Relaxed crystal structures

W3Ni3C (Fd-3m), relaxed in r2SCAN:
{"group": "Fd-3m", "origin": 2, "cell": {"a": 11.003}, "sites": [["W", "48f", 0.4156, 0.125, 0.125], ["Ni", "16c", 0, 0, 0], ["Ni", "32e", 0.2094, 0.2094, 0.2094], ["C", "16d", 0.5, 0.5, 0.5]]}

W6Ni7 (R-3m), relaxed in r2SCAN:
{"group": "R-3m", "cell": {"a": 4.724, "c": 25.611}, "sites": [["W", "6c", 0, 0, 0.1675], ["W", "6c", 0, 0, 0.3474], ["W", "6c", 0, 0, 0.4517], ["Ni", "3a", 0, 0, 0], ["Ni", "18h", 0.1661, 0.8339, 0.7433]]}

TiWNi6 (Pmm2), relaxed in r2SCAN:
{"group": "Pmm2", "cell": {"a": 4.994, "b": 4.15, "c": 4.433}, "sites": [["Ti", "1a", 0, 0, 0.655], ["W", "1d", 0.5, 0.5, 0.3506], ["Ni", "1b", 0, 0.5, 0.3224], ["Ni", "1c", 0.5, 0, 0.6735], ["Ni", "2e", 0.2512, 0, 0.1638], ["Ni", "2f", 0.252, 0.5, 0.8433]]}

NbWNi6 (P4/mmm), relaxed in r2SCAN:
{"group": "P4/mmm", "cell": {"a": 3.576, "c": 7.385}, "sites": [["Nb", "1a", 0, 0, 0], ["W", "1d", 0.5, 0.5, 0.5], ["Ni", "1b", 0, 0, 0.5], ["Ni", "1c", 0.5, 0.5, 0], ["Ni", "4i", 0, 0.5, 0.255]]}
